Relaxed surfaces of DyNi2B2C (I4/mmm)

Miller indices refer to the conventional cell with roughly a = 3.5 Å, c = 10.3 Å. A slab's termination, or an adsorbate's site, needn't be the most stable one. Unless it was free, the lattice is the bulk crystal's, which may come from another functional.

A (112) slab (8 B, 4 C, 4 Dy and 8 Ni atoms), relaxed in RPBE:
24
Lattice="5.0501 0 0 0 5.8152 0 0 0 23.4679" pbc="T T F"
B 0 3.359 7.867
C 0 4.774 8.209
Dy 2.525 4.701 8.325
Ni 1.242 1.88 8.411
Ni 3.808 1.88 8.411
B 0 0.287 8.909
B 2.525 2.311 9.911
Ni 1.262 0.695 10.583
Ni 3.788 0.695 10.583
Dy 0 3.665 10.626
C 2.525 3.657 10.599
B 2.525 4.999 11.269
B 0 1.149 12.199
Dy 2.525 2.483 12.842
C 0 2.492 12.869
Ni 1.263 5.453 12.885
Ni 3.787 5.453 12.885
B 0 3.837 13.557
B 2.525 0.046 14.559
Dy 0 1.447 15.143
Ni 1.283 4.269 15.057
Ni 3.767 4.269 15.057
C 2.525 1.374 15.259
B 2.525 2.79 15.601

A (112) slab with H added as an adsorbate (8 B, 4 C, 4 Dy, 1 H and 8 Ni atoms), relaxed in RPBE with the first 13 atoms held:
25
Lattice="5.0501 0 0 0 5.8152 0 0 0 23.4679" pbc="T T F"
B 0 3.359 6.617
C 0 4.774 6.959
Dy 2.525 4.701 7.075
Ni 1.242 1.88 7.161
Ni 3.808 1.88 7.161
B 0 0.287 7.659
B 2.525 2.311 8.661
Ni 1.262 0.695 9.333
Ni 3.788 0.695 9.333
C 2.525 3.657 9.349
Dy 0 3.665 9.376
B 2.525 4.999 10.019
B 0 1.149 10.949
C 0 2.493 11.632
Dy 2.525 2.479 11.583
Ni 1.263 5.441 11.635
Ni 3.787 5.441 11.635
B 0 3.879 12.219
B 2.525 0.013 13.296
Ni 1.275 4.232 13.829
Ni 3.775 4.232 13.829
Dy 0 1.418 13.876
C 2.525 1.329 14.023
B 2.525 2.744 14.335
H 0 3.721 14.759

A (112) slab with H added as an adsorbate (8 B, 4 C, 4 Dy, 1 H and 8 Ni atoms), relaxed in RPBE with the first 13 atoms held:
25
Lattice="5.0501 0 0 0 5.8152 0 0 0 23.4679" pbc="T T F"
B 0 3.359 6.617
C 0 4.774 6.959
Dy 2.525 4.701 7.075
Ni 1.242 1.88 7.161
Ni 3.808 1.88 7.161
B 0 0.287 7.659
B 2.525 2.311 8.661
Ni 1.262 0.695 9.333
Ni 3.788 0.695 9.333
C 2.525 3.657 9.349
Dy 0 3.665 9.376
B 2.525 4.999 10.019
B 0 1.149 10.949
Dy 2.515 2.49 11.586
C 5.038 2.496 11.619
Ni 3.789 5.471 11.626
Ni 1.266 5.448 11.653
B 0.021 3.847 12.282
B 2.554 0.111 13.295
Ni 1.292 4.308 13.816
Ni 3.789 4.31 13.767
Dy 5.02 1.465 13.874
C 2.492 1.411 14.017
B 2.536 2.836 14.403
H 1.624 3.402 15.202

A (112) slab with H added as an adsorbate (8 B, 4 C, 4 Dy, 1 H and 8 Ni atoms), relaxed in RPBE with the first 13 atoms held:
25
Lattice="5.0501 0 0 0 5.8152 0 0 0 23.4679" pbc="T T F"
B 0 3.359 6.617
C 0 4.774 6.959
Dy 2.525 4.701 7.075
Ni 1.242 1.88 7.161
Ni 3.808 1.88 7.161
B 0 0.287 7.659
B 2.525 2.311 8.661
Ni 1.262 0.695 9.333
Ni 3.788 0.695 9.333
C 2.525 3.657 9.349
Dy 0 3.665 9.376
B 2.525 4.999 10.019
B 0 1.149 10.949
C 0 2.5 11.613
Dy 2.525 2.497 11.59
Ni 1.266 5.468 11.638
Ni 3.784 5.468 11.638
B 0 3.843 12.298
B 2.525 0.137 13.294
Ni 1.269 4.319 13.784
Ni 3.781 4.319 13.784
Dy 0 1.446 13.852
C 2.525 1.419 14.05
B 2.525 2.848 14.385
H 2.525 3.695 15.327

A (112) slab with H added as an adsorbate (16 B, 8 C, 8 Dy, 1 H and 16 Ni atoms), relaxed in RPBE with the first 24 atoms held:
49
Lattice="5.0501 5.8152 0 -5.0501 5.8152 0 0 0 23.4679" pbc="T T F"
B 0 3.359 6.617
B 0 9.174 6.617
C 0 4.774 6.959
C 0 10.589 6.959
Dy -2.525 4.701 7.075
Dy 2.525 4.701 7.075
Ni -1.242 1.88 7.161
Ni 1.242 1.88 7.161
Ni -1.242 7.695 7.161
Ni 1.242 7.695 7.161
B 0 0.287 7.659
B 0 6.103 7.659
B -2.525 8.127 8.661
B 2.525 8.127 8.661
C -2.525 3.657 9.349
C 2.525 3.657 9.349
Ni -3.788 6.511 9.333
Ni -1.262 6.511 9.333
Ni 1.262 6.511 9.333
Ni 3.788 6.511 9.333
Dy 0 3.665 9.376
Dy 0 9.481 9.376
B -2.525 4.999 10.019
B 2.525 4.999 10.019
B 0 1.143 10.942
B 0 6.983 10.951
C 0 2.487 11.603
Ni -3.781 5.444 11.643
Ni 3.781 5.444 11.643
Ni -1.256 5.457 11.626
Ni 1.256 5.457 11.626
Dy -2.523 8.303 11.59
C 0 8.323 11.644
Dy 2.523 8.303 11.59
B 0 9.707 12.246
B 0 3.832 12.287
B -2.515 5.843 13.304
B 2.515 5.843 13.304
Ni -1.285 4.256 13.787
Ni 1.285 4.256 13.787
Ni -1.275 10.059 13.849
Ni 1.275 10.059 13.849
Dy 0 1.429 13.871
Dy 0 7.253 13.892
C -2.526 7.167 14.015
C 2.526 7.167 14.015
B -2.582 8.582 14.347
B 2.582 8.582 14.347
H 0 9.545 14.786

A (112) slab with H added as an adsorbate (16 B, 8 C, 8 Dy, 1 H and 16 Ni atoms), relaxed in RPBE with the first 24 atoms held:
49
Lattice="5.0501 5.8152 0 -5.0501 5.8152 0 0 0 23.4679" pbc="T T F"
B 0 3.359 6.617
B 0 9.174 6.617
C 0 4.774 6.959
C 0 10.589 6.959
Dy -2.525 4.701 7.075
Dy 2.525 4.701 7.075
Ni -1.242 1.88 7.161
Ni 1.242 1.88 7.161
Ni -1.242 7.695 7.161
Ni 1.242 7.695 7.161
B 0 0.287 7.659
B 0 6.103 7.659
B -2.525 8.127 8.661
B 2.525 8.127 8.661
C -2.525 3.657 9.349
C 2.525 3.657 9.349
Ni -3.788 6.511 9.333
Ni -1.262 6.511 9.333
Ni 1.262 6.511 9.333
Ni 3.788 6.511 9.333
Dy 0 3.665 9.376
Dy 0 9.481 9.376
B -2.525 4.999 10.019
B 2.525 4.999 10.019
B 0.005 1.155 10.948
B 0.003 6.961 10.946
C -0.003 2.5 11.617
Ni -3.786 5.454 11.634
Ni -1.263 5.46 11.626
Ni 3.791 5.465 11.631
Dy -2.53 8.299 11.59
C -0.009 8.304 11.618
Dy 2.52 8.313 11.588
Ni 1.266 5.444 11.652
B -0.012 3.85 12.294
B 0.026 9.651 12.296
B -2.521 5.892 13.304
B 2.545 5.88 13.298
Ni -1.303 4.282 13.786
Ni 1.285 4.286 13.814
Ni -1.258 10.096 13.785
Ni 1.278 10.095 13.814
Dy -0.021 1.453 13.876
Dy -0.014 7.265 13.886
C -2.553 7.211 14.003
C 2.513 7.197 14.011
B -2.521 8.627 14.406
B 2.523 8.616 14.354
H 1.565 3.346 15.176

A (112) slab with H added as an adsorbate (16 B, 8 C, 8 Dy, 1 H and 16 Ni atoms), relaxed in RPBE with the first 24 atoms held:
49
Lattice="5.0501 5.8152 0 -5.0501 5.8152 0 0 0 23.4679" pbc="T T F"
B 0 3.359 6.617
B 0 9.174 6.617
C 0 4.774 6.959
C 0 10.589 6.959
Dy -2.525 4.701 7.075
Dy 2.525 4.701 7.075
Ni -1.242 1.88 7.161
Ni 1.242 1.88 7.161
Ni -1.242 7.695 7.161
Ni 1.242 7.695 7.161
B 0 0.287 7.659
B 0 6.103 7.659
B -2.525 8.127 8.661
B 2.525 8.127 8.661
C -2.525 3.657 9.349
C 2.525 3.657 9.349
Ni -3.788 6.511 9.333
Ni -1.262 6.511 9.333
Ni 1.262 6.511 9.333
Ni 3.788 6.511 9.333
Dy 0 3.665 9.376
Dy 0 9.481 9.376
B -2.525 4.999 10.019
B 2.525 4.999 10.019
B 0.001 1.155 10.949
B -0.001 6.97 10.949
C -0.005 2.501 11.616
Ni -3.785 5.467 11.637
Ni -1.265 5.467 11.637
Ni 1.264 5.465 11.631
Ni 3.786 5.465 11.631
Dy -2.525 8.325 11.59
C 0.005 8.316 11.616
Dy 2.525 8.307 11.603
B 0.022 3.844 12.305
B -0.022 9.66 12.305
B -2.525 5.909 13.292
B 2.525 5.914 13.308
Ni -1.265 4.301 13.783
Ni 1.287 4.296 13.806
Ni -1.287 10.112 13.806
Ni 1.265 10.116 13.783
Dy 0.011 1.445 13.871
Dy -0.011 7.26 13.871
C -2.525 7.217 14.018
C 2.525 7.216 14.037
B -2.525 8.637 14.361
B 2.525 8.638 14.413
H -2.525 3.556 15.429

A (112) slab with CO added as an adsorbate (16 B, 9 C, 8 Dy, 16 Ni and 1 O atoms), relaxed in RPBE with the first 24 atoms held:
50
Lattice="5.0501 5.8152 0 -5.0501 5.8152 0 0 0 23.4679" pbc="T T F"
B 0 3.359 6.617
B 0 9.174 6.617
C 0 4.774 6.959
C 0 10.589 6.959
Dy -2.525 4.701 7.075
Dy 2.525 4.701 7.075
Ni -1.242 1.88 7.161
Ni 1.242 1.88 7.161
Ni -1.242 7.695 7.161
Ni 1.242 7.695 7.161
B 0 0.287 7.659
B 0 6.103 7.659
B -2.525 8.127 8.661
B 2.525 8.127 8.661
C -2.525 3.657 9.349
C 2.525 3.657 9.349
Ni -3.788 6.511 9.333
Ni -1.262 6.511 9.333
Ni 1.262 6.511 9.333
Ni 3.788 6.511 9.333
Dy 0 3.665 9.376
Dy 0 9.481 9.376
B -2.525 4.999 10.019
B 2.525 4.999 10.019
B 0 1.144 10.939
B 0 6.963 10.954
C 0 2.482 11.616
Ni -1.267 5.432 11.645
Ni 1.267 5.432 11.645
Ni -3.79 5.458 11.631
Ni 3.79 5.457 11.631
Dy -2.523 8.298 11.591
C 0 8.306 11.623
Dy 2.523 8.298 11.591
B 0 3.843 12.238
B 0 9.649 12.312
B -2.528 5.888 13.314
B 2.528 5.888 13.314
Ni -1.288 10.116 13.804
Ni 1.288 10.116 13.804
Dy 0 1.456 13.896
Ni -1.236 4.318 13.901
Ni 1.236 4.318 13.901
Dy 0 7.281 13.936
C -2.537 7.223 13.993
C 2.537 7.223 13.992
B -2.522 8.639 14.313
B 2.522 8.639 14.313
C 0 4.527 15.336
O 0 4.682 16.518
